Relaxed surfaces of Ag2NbGaAs2O10 (Pna21)

Miller indices refer to the conventional cell with roughly a = 12.8 Å, b = 6.5 Å, c = 10.7 Å. A slab's termination, or an adsorbate's site, needn't be the most stable one. Unless it was free, the lattice is the bulk crystal's, which may come from another functional.

A (001) slab (8 Ag, 8 As, 4 Ga, 4 Nb and 40 O atoms), relaxed in r2SCAN+rVV10 with the first 26 atoms held:
64
Lattice="6.4595 0 0 0 12.6666 0 0 0 24.8951" pbc="T T F"
O 1.718 1.33 10.701
O 1.512 7.663 10.701
As 2.957 2.483 10.829
As 0.273 8.817 10.829
Nb 6.237 1.613 10.931
Nb 3.453 7.946 10.931
O 4.255 1.584 11.42
O 5.434 7.918 11.42
O 2.691 3.772 11.87
O 0.539 10.105 11.87
O 0.018 3.16 11.971
O 3.212 9.493 11.971
Ag 4.966 4.951 12.179
Ag 4.723 11.284 12.179
O 6.318 0.357 12.717
O 3.371 6.69 12.717
Ga 1.36 3.578 13.306
O 0.889 5.452 13.316
Ga 1.87 9.912 13.306
O 2.341 11.785 13.316
O 2.098 1.754 13.542
O 1.132 8.088 13.542
As 1.234 0.324 13.739
As 1.996 6.657 13.739
Ag 4.402 2.199 13.892
Ag 5.287 8.533 13.892
O 2.641 5.963 7.363
O 0.589 12.296 7.363
O 4.64 1.076 7.547
O 5.049 7.41 7.547
O 5.059 4.652 7.769
O 4.63 10.985 7.769
Ag 0.764 5.194 7.988
Ag 2.466 11.527 7.988
As 4.09 6.088 8.138
As 5.6 12.422 8.138
Ga 4.708 2.829 8.279
Ga 4.982 9.162 8.279
O 3.172 3.066 9.247
O 0.058 9.399 9.247
O 6.128 2.593 9.357
O 3.561 8.927 9.357
O 3.98 6.205 9.828
O 5.71 12.538 9.828
O 2.953 4.018 14.38
O 0.277 10.351 14.38
O 6.441 3.299 14.709
O 3.249 9.632 14.709
O 0.524 0.222 15.262
O 2.706 6.555 15.262
Nb 3.125 4.507 16.121
Nb 0.105 10.841 16.121
As 6.361 3.845 16.348
As 3.328 10.178 16.348
O 5.027 4.949 16.383
O 4.662 11.283 16.383
O 1.212 4.933 16.641
O 2.017 11.266 16.641
Ag 1.758 1.226 16.91
O 3.12 2.927 16.891
Ag 1.472 7.559 16.91
O 0.11 9.26 16.891
O 6.295 2.602 17.406
O 3.394 8.936 17.406

A (210) slab (24 Ag, 24 As, 12 Ga, 12 Nb and 120 O atoms), relaxed in r2SCAN+rVV10:
192
Lattice="10.6532 0 0 0 18.0927 0 0 0 28.3335" pbc="T T F"
O 2.427 8.562 6.99
O 1.313 4.723 7.079
Ag 1.85 6.658 7.077
O 6.785 0.343 7.219
O 2.089 1.765 7.291
O 9.883 2.931 7.333
Ag 8.396 1.572 7.5
O 9.14 10.816 7.575
O 7.371 15.745 7.633
O 5.579 8.694 7.805
Ag 7.408 9.717 7.788
Nb 0.968 3.129 7.898
O 4.178 17.546 7.877
O 0.444 12.769 8.132
Nb 5.987 17.19 8.238
O 10.095 15.358 8.336
Ga 2.746 0.431 8.35
Ga 2.38 9.433 8.529
As 9.656 12.061 8.536
O 8.293 13.225 8.523
As 8.507 14.986 8.619
O 1.259 17.571 8.942
O 2.94 11.133 9.067
As 5.152 8.08 9.284
O 0.724 9.389 9.338
O 2.196 3.792 9.421
O 5.19 6.376 9.398
O 7.914 6.841 9.516
O 5.345 15.52 9.471
O 0.265 1.997 9.579
Ag 0.868 14.339 9.643
O 9.201 17.908 9.645
O 3.535 8.456 9.706
As 8.74 5.388 9.755
O 6.533 17.979 9.834
As 0.124 0.355 9.866
O 3.268 1.229 10.012
Ag 6.519 11.109 9.962
Ag 7.034 2.102 10.125
O 4.8 3.423 10.09
O 9.76 11.628 10.206
O 8.062 15.289 10.22
O 7.411 4.35 10.271
As 3.207 2.894 10.408
O 6.085 8.775 10.523
O 8.881 9.037 10.618
As 2.899 11.552 10.704
O 2.497 13.216 10.771
Nb 5.48 5.204 10.949
Nb 10.474 9.839 10.86
Ga 7.878 17.143 10.972
As 5.388 15.243 11.108
Ga 7.587 7.789 11.211
O 4.45 11.242 11.333
O 0.602 0.154 11.493
O 5.881 13.633 11.453
O 1.742 10.66 11.594
O 3.85 5.41 11.693
O 9.157 6.23 11.682
Ag 3.456 17.825 11.73
O 1.075 5.442 11.774
Ag 3.077 7.973 11.823
O 1.144 15.472 11.778
O 3.844 15.513 11.755
O 0.523 8.165 11.925
Ag 8.475 13.83 11.937
O 7.893 0.7 11.988
O 2.726 2.971 12.029
O 6.451 6.46 11.965
O 6.403 16.288 11.981
O 7.164 11.252 12.223
O 9.186 16.437 12.163
As 0.05 6.612 12.373
Ga 2.517 14.276 12.45
O 5.977 3.851 12.456
O 9.812 10.489 12.762
Nb 0.197 16.766 12.763
Ag 8.314 4.375 12.886
Ga 2.508 4.735 12.888
Nb 5.428 12.303 12.948
O 7.724 8.602 12.999
As 8.18 10.229 13.15
O 3.784 13.015 13.199
O 1.042 13.191 13.214
As 8.334 0.749 13.612
O 2.625 6.678 13.585
O 1.975 17.589 13.736
O 9.924 0.257 13.935
Ag 1.364 1.816 14.046
O 5.267 1.813 13.989
As 5.344 3.505 13.969
Ag 1.354 10.757 14.025
O 8.092 2.343 14.068
O 10.442 6.574 14.054
O 9.137 13.225 14.056
O 1.144 4.138 14.153
O 6.471 13.241 14.181
O 3.81 4.154 14.278
Ag 6.681 6.622 14.309
O 5.115 10.805 14.279
O 2.766 15.035 14.265
Ag 6.69 15.562 14.287
O 10.593 15.566 14.345
As 0.017 13.873 14.365
O 4.598 17.122 14.398
O 7.302 17.883 14.598
O 7.952 10.7 14.749
As 3.007 16.63 14.721
O 6.368 4.188 15.12
O 9.11 4.363 15.135
As 2.854 7.15 15.183
O 2.397 8.776 15.334
Nb 0.101 5.076 15.386
Ga 7.835 12.644 15.446
Ag 2.988 13.004 15.448
Nb 5.523 0.613 15.57
O 4.486 6.89 15.572
Ga 7.844 3.102 15.884
O 0.651 13.528 15.878
As 5.377 10.767 15.96
O 1.838 6.127 16.11
O 3.86 0.941 16.17
O 8.053 14.408 16.305
O 2.566 16.678 16.345
O 1.076 1.091 16.352
Ag 3.148 3.549 16.396
O 5.849 9.214 16.409
O 1.125 10.919 16.369
Ag 8.403 9.406 16.511
O 6.471 1.907 16.555
O 9.17 1.866 16.578
O 6.402 11.936 16.559
O 9.177 11.969 16.641
Ag 8.783 17.647 16.604
O 7.069 6.719 16.739
O 3.83 11.148 16.651
O 5.929 17.225 16.841
O 0.554 3.746 16.88
O 9.777 6.137 17.001
Ga 2.261 9.59 17.122
As 0.061 2.135 17.226
Ga 2.551 0.236 17.362
Nb 0.153 12.175 17.384
Nb 5.148 7.54 17.474
O 7.823 4.163 17.562
As 8.225 5.827 17.63
O 3.554 8.342 17.715
O 0.758 8.604 17.811
As 8.534 14.485 17.926
O 2.735 2.09 18.114
O 4.433 5.751 18.127
O 2.084 13.029 18.063
O 10.127 13.955 18.243
Ag 1.708 15.277 18.209
O 8.595 16.15 18.322
Ag 1.192 6.269 18.371
As 5.451 17.023 18.467
O 1.206 17.492 18.5
O 8.861 8.923 18.627
As 3.413 11.991 18.579
Ag 6.195 3.04 18.69
O 3.874 17.564 18.688
O 2.587 10.538 18.817
O 5.592 15.382 18.754
O 0.018 1.858 18.862
O 10.516 11.003 18.936
O 7.523 13.587 18.912
O 6.051 7.99 18.996
As 10.479 9.298 19.049
O 8.266 6.246 19.266
O 6.585 17.9 19.392
As 3.18 2.392 19.714
O 2.966 4.153 19.81
As 4.33 5.318 19.797
Ga 7.707 7.946 19.804
O 4.769 2.02 19.997
Ga 8.073 16.948 19.983
Nb 0.66 0.188 20.095
O 5.771 4.61 20.201
Nb 6.294 14.249 20.435
Ag 2.081 7.661 20.546
O 0.252 8.684 20.528
O 9.505 17.925 20.457
O 2.044 1.634 20.701
O 3.814 6.563 20.758
Ag 3.07 15.807 20.833
O 4.557 14.448 21.001
O 7.416 15.613 21.043
O 1.459 17.036 21.114
O 7.754 8.817 21.343
Ag 7.176 10.721 21.257
O 6.639 12.655 21.255

A (011) slab (16 Ag, 16 As, 8 Ga, 8 Nb and 80 O atoms), relaxed in r2SCAN+rVV10 with the first 52 atoms held:
128
Lattice="12.4586 0 0 0 12.6666 0 0 0 25.6506" pbc="T T F"
O 4.472 3.18 10.776
O 10.702 3.153 10.776
O 0.625 1.584 10.94
O 6.854 4.749 10.94
Ag 7.745 7.716 10.934
Ag 1.516 11.284 10.934
Ag 3.274 8.533 11.34
Ag 9.503 10.467 11.34
Nb 12.249 7.946 11.373
Nb 6.02 11.054 11.373
As 11.905 2.483 11.744
As 5.675 3.85 11.744
Ag 2.815 2.199 12.096
Ag 9.044 4.134 12.096
O 0.556 9.493 12.118
O 6.785 9.507 12.118
O 1.275 6.69 12.369
O 7.504 12.309 12.369
O 6.428 2.562 12.511
O 0.199 3.772 12.511
O 11.153 1.33 12.737
O 4.924 5.003 12.737
O 11.046 7.663 12.913
O 4.817 11.337 12.913
O 2.869 9.514 13.42
O 9.098 9.486 13.42
O 7.483 7.214 13.56
O 1.253 11.785 13.56
O 1.321 1.754 13.885
O 8.814 2.373 13.917
O 2.585 3.96 13.917
O 7.55 4.579 13.885
As 10.513 8.817 14.039
Ga 7.23 9.088 13.958
Ga 1.001 9.912 13.958
As 4.284 10.183 14.039
As 1.436 6.657 14.075
As 7.665 12.343 14.075
Ga 6.965 2.755 14.394
Ga 0.736 3.578 14.394
O 3.093 6.568 14.446
O 5.312 8.895 14.352
O 11.541 10.105 14.352
O 9.322 12.432 14.446
Nb 10.344 1.613 14.516
Nb 4.114 4.72 14.516
As 1.041 0.324 14.726
As 7.27 6.01 14.726
O 0.82 8.088 14.711
O 7.049 10.912 14.711
O 6.73 0.881 14.802
O 0.501 5.452 14.802
O 1.296 6.919 7.539
O 7.525 12.081 7.539
As 4.95 6.535 7.712
As 11.179 12.465 7.712
O 0.065 9.411 7.851
O 6.295 9.589 7.851
O 2.763 9.299 7.958
O 8.993 9.701 7.958
O 0.488 0.303 8.084
O 6.717 6.031 8.084
O 10.483 7.568 8.102
O 4.253 11.432 8.102
O 4.543 1.456 8.159
O 10.773 4.878 8.159
Ag 8.116 1.234 8.346
Ag 1.887 5.099 8.346
As 1.367 8.425 8.284
As 7.597 10.575 8.284
O 10.362 1.247 8.424
O 4.132 5.087 8.424
Ga 10.768 9.438 8.598
Ga 4.539 9.561 8.598
O 12.452 2.931 8.664
O 2.525 3.035 8.69
O 8.755 3.298 8.69
O 6.223 3.402 8.664
Ga 10.618 3.115 8.851
Ga 4.389 3.219 8.851
O 4.715 7.658 9.006
O 10.944 11.342 9.006
As 4.271 0.089 9.091
Nb 1.24 1.681 9.073
Nb 7.47 4.653 9.073
As 10.5 6.244 9.091
O 2.722 0.338 9.867
O 8.952 5.995 9.867
O 1.308 8.152 9.986
O 7.537 10.848 9.986
O 5.415 0.047 10.343
O 11.644 6.286 10.343
O 10.965 8.929 10.411
O 4.735 10.071 10.411
O 11.36 3.142 14.835
O 5.131 3.191 14.835
O 11.902 0.321 15.335
O 5.672 6.012 15.335
O 10.315 7.938 15.47
O 4.085 11.062 15.47
O 2.18 0.179 15.967
O 8.409 6.154 15.967
O 7.298 8.591 15.955
O 1.069 10.409 15.955
Ag 4.649 7.745 16.233
Ag 10.879 11.255 16.233
O 1.132 3.171 16.271
O 7.362 3.162 16.271
O 9.695 1.565 16.462
O 3.466 4.769 16.462
Ag 5.228 1.56 16.616
Ag 11.457 4.773 16.616
Nb 8.866 8.212 16.779
Nb 2.637 10.788 16.779
O 3.234 9.021 17.218
O 9.463 9.979 17.218
As 8.34 2.208 17.262
As 2.11 4.125 17.262
Ag 2.065 7.294 17.404
Ag 8.295 11.706 17.404
O 7.376 0.898 17.784
O 1.147 5.435 17.784
Ag 2.628 1.119 18.133
Ag 8.858 5.214 18.133
O 8.829 7.278 18.341
O 2.6 11.722 18.341
O 2.669 3.14 18.504
O 8.899 3.194 18.504

A (011) slab (16 Ag, 16 As, 8 Ga, 8 Nb and 80 O atoms), relaxed in r2SCAN+rVV10 with the first 52 atoms held:
128
Lattice="12.4586 0 0 0 12.6666 0 0 0 25.6506" pbc="T T F"
O 4.472 3.18 10.776
O 10.702 3.153 10.776
O 0.625 1.584 10.94
O 6.854 4.749 10.94
Ag 7.745 7.716 10.934
Ag 1.516 11.284 10.934
Ag 3.274 8.533 11.34
Ag 9.503 10.467 11.34
Nb 12.249 7.946 11.373
Nb 6.02 11.054 11.373
As 11.905 2.483 11.744
As 5.675 3.85 11.744
Ag 2.815 2.199 12.096
Ag 9.044 4.134 12.096
O 0.556 9.493 12.118
O 6.785 9.507 12.118
O 1.275 6.69 12.369
O 7.504 12.309 12.369
O 6.428 2.562 12.511
O 0.199 3.772 12.511
O 11.153 1.33 12.737
O 4.924 5.003 12.737
O 11.046 7.663 12.913
O 4.817 11.337 12.913
O 2.869 9.514 13.42
O 9.098 9.486 13.42
O 7.483 7.214 13.56
O 1.253 11.785 13.56
O 1.321 1.754 13.885
O 8.814 2.373 13.917
O 2.585 3.96 13.917
O 7.55 4.579 13.885
As 10.513 8.817 14.039
Ga 7.23 9.088 13.958
Ga 1.001 9.912 13.958
As 4.284 10.183 14.039
As 1.436 6.657 14.075
As 7.665 12.343 14.075
Ga 6.965 2.755 14.394
Ga 0.736 3.578 14.394
O 3.093 6.568 14.446
O 5.312 8.895 14.352
O 11.541 10.105 14.352
O 9.322 12.432 14.446
Nb 10.344 1.613 14.516
Nb 4.114 4.72 14.516
As 1.041 0.324 14.726
As 7.27 6.01 14.726
O 0.82 8.088 14.711
O 7.049 10.912 14.711
O 6.73 0.881 14.802
O 0.501 5.452 14.802
O 1.308 6.935 7.529
O 7.537 12.065 7.529
As 4.939 6.542 7.724
As 11.168 12.458 7.724
O 0.058 9.42 7.855
O 6.288 9.58 7.855
O 2.752 9.326 7.968
O 8.981 9.674 7.968
O 0.479 0.285 8.101
O 6.708 6.049 8.101
O 10.497 7.56 8.102
O 4.267 11.44 8.102
O 4.557 1.462 8.166
O 10.786 4.872 8.166
Ag 8.099 1.23 8.341
Ag 1.87 5.103 8.341
As 1.364 8.436 8.283
As 7.593 10.564 8.283
O 10.348 1.238 8.426
O 4.119 5.095 8.426
Ga 10.761 9.43 8.599
Ga 4.532 9.57 8.599
O 12.444 2.917 8.659
O 2.521 3.028 8.676
O 8.75 3.305 8.676
O 6.214 3.417 8.659
Ga 10.61 3.106 8.85
Ga 4.381 3.227 8.85
O 4.689 7.666 9.015
O 10.918 11.334 9.015
As 4.276 0.096 9.094
Nb 1.235 1.676 9.072
Nb 7.465 4.657 9.072
As 10.505 6.238 9.094
O 2.725 0.339 9.866
O 8.955 5.994 9.866
O 1.303 8.153 9.983
O 7.532 10.847 9.983
O 5.416 0.049 10.349
O 11.646 6.284 10.349
O 10.958 8.926 10.415
O 4.729 10.074 10.415
O 11.356 3.147 14.83
O 5.127 3.187 14.83
O 11.904 0.325 15.338
O 5.675 6.008 15.338
O 10.314 7.923 15.46
O 4.084 11.077 15.46
O 2.177 0.181 15.972
O 8.406 6.152 15.972
O 7.286 8.576 15.976
O 1.057 10.424 15.976
O 1.135 3.167 16.261
O 7.364 3.166 16.261
Ag 4.712 7.749 16.277
Ag 10.941 11.251 16.277
Ag 5.174 1.47 16.546
O 9.688 1.564 16.46
O 3.459 4.769 16.46
Ag 11.403 4.863 16.546
Nb 8.874 8.197 16.78
Nb 2.645 10.803 16.78
O 3.237 9.027 17.175
O 9.467 9.972 17.175
As 8.318 2.193 17.252
As 2.089 4.14 17.252
Ag 2.036 7.313 17.292
Ag 8.266 11.687 17.292
O 7.357 0.871 17.745
O 1.128 5.462 17.745
Ag 2.648 1.152 18.133
Ag 8.877 5.182 18.133
O 8.899 7.249 18.332
O 2.67 11.751 18.332
O 2.627 3.168 18.516
O 8.856 3.165 18.516

A (201) slab (16 Ag, 16 As, 8 Ga, 8 Nb and 80 O atoms), relaxed in r2SCAN+rVV10 with the first 56 atoms held:
128
Lattice="6.4595 0 0 0 24.7873 0 0 0 26.8416" pbc="T T F"
Ga 1.36 6.699 11.145
Ga 1.87 19.093 11.145
O 4.948 9.767 11.311
O 4.742 22.16 11.311
O 2.726 8.04 11.499
O 3.089 11.997 11.505
O 0.504 20.434 11.499
O 0.141 24.39 11.505
Nb 6.237 3.654 11.621
Nb 3.453 16.047 11.621
O 1.718 3.311 11.747
Nb 3.007 9.82 11.672
O 1.512 15.705 11.747
Nb 0.223 22.214 11.672
O 4.255 4.059 11.895
O 1.026 10.255 11.897
O 5.434 16.453 11.895
O 2.204 22.648 11.897
As 5.225 0.498 11.999
As 4.464 12.892 11.999
O 6.391 7.629 12.161
O 3.298 20.023 12.161
As 6.186 9.287 12.368
As 3.503 21.681 12.368
Ag 4.402 6.498 12.63
Ag 5.287 18.892 12.63
O 5.767 1.928 12.744
O 3.922 14.321 12.744
O 2.098 5.97 12.834
O 1.132 18.364 12.834
O 5.327 11.992 13.128
O 4.362 24.386 13.128
O 3.247 9.924 13.534
O 6.442 22.317 13.534
O 6.318 4.547 13.613
O 3.371 16.94 13.613
Ag 1.172 12.066 13.689
Ag 2.057 24.459 13.689
O 5.921 9.524 14.008
O 3.768 21.918 14.008
As 1.234 5.408 14.164
As 1.996 17.802 14.164
Ga 4.59 10.857 14.575
Ga 5.1 23.25 14.575
Ag 4.723 3.195 14.833
Ag 4.966 15.589 14.833
O 3.161 12.194 14.907
O 0.069 24.587 14.907
O 2.341 4.429 14.984
O 0.889 16.822 14.984
O 0.692 6.746 15.064
O 2.537 19.139 15.064
Ag 1.737 9.187 15.179
Ag 1.493 21.58 15.179
O 5.956 11.808 15.585
O 3.733 24.202 15.585
O 0.624 9.594 7.721
O 2.606 21.988 7.721
O 4.591 0.786 7.821
O 5.098 13.179 7.821
O 3.053 8.163 7.879
Ag 6.117 11.456 7.85
O 0.176 20.557 7.879
Ag 3.572 23.85 7.85
Ag 5.063 8.78 8.079
Ag 4.626 21.174 8.079
As 1.796 8.846 8.704
As 1.433 21.24 8.704
Ga 4.542 1.801 9.225
Ga 5.147 14.194 9.225
O 3.179 3.051 9.447
O 0.051 15.445 9.447
O 0.857 7.776 9.626
O 2.373 20.17 9.626
O 2.479 10.107 9.719
O 0.751 22.5 9.719
Ag 1.183 12.151 9.971
Ag 2.047 24.545 9.971
O 5.929 2.688 10.091
O 3.76 15.081 10.091
O 2.679 5.582 10.287
O 0.551 17.975 10.287
O 4.079 0.747 10.795
As 2.952 4.022 10.789
O 5.611 13.141 10.795
As 0.278 16.416 10.789
O 0.059 5.323 10.98
O 3.171 17.717 10.98
O 0.547 2.349 16.03
O 2.683 14.743 16.03
O 4.12 9.946 16.218
O 5.569 22.339 16.218
As 0.276 0.704 16.33
As 2.954 13.097 16.33
Ga 1.992 3.58 16.619
Ga 1.237 15.974 16.619
O 3.184 2.104 16.66
O 0.045 14.498 16.66
Nb 0.322 6.67 16.978
O 6.455 8.636 17.019
Nb 2.908 19.064 16.978
O 3.235 21.029 17.019
Nb 3.473 0.219 17.115
O 0.554 4.795 17.131
Nb 6.216 12.613 17.115
O 2.676 17.189 17.131
O 1.509 0.021 17.269
O 4.889 6.456 17.329
O 1.721 12.415 17.269
O 4.8 18.849 17.329
O 5.407 0.747 17.376
O 4.282 13.141 17.376
Ag 5.204 3.419 17.54
Ag 4.485 15.813 17.54
As 5.051 9.557 17.593
As 4.638 21.95 17.593
O 2.104 6.938 17.661
O 1.126 19.332 17.661
O 3.216 4.469 17.79
O 0.014 16.863 17.79
O 5.845 11.016 18.162
O 3.845 23.409 18.162
As 3.489 6.089 18.348
As 6.2 18.483 18.348
O 4.239 8.774 18.746
O 5.45 21.168 18.746
O 3.729 6.145 19.928
O 5.96 18.539 19.928
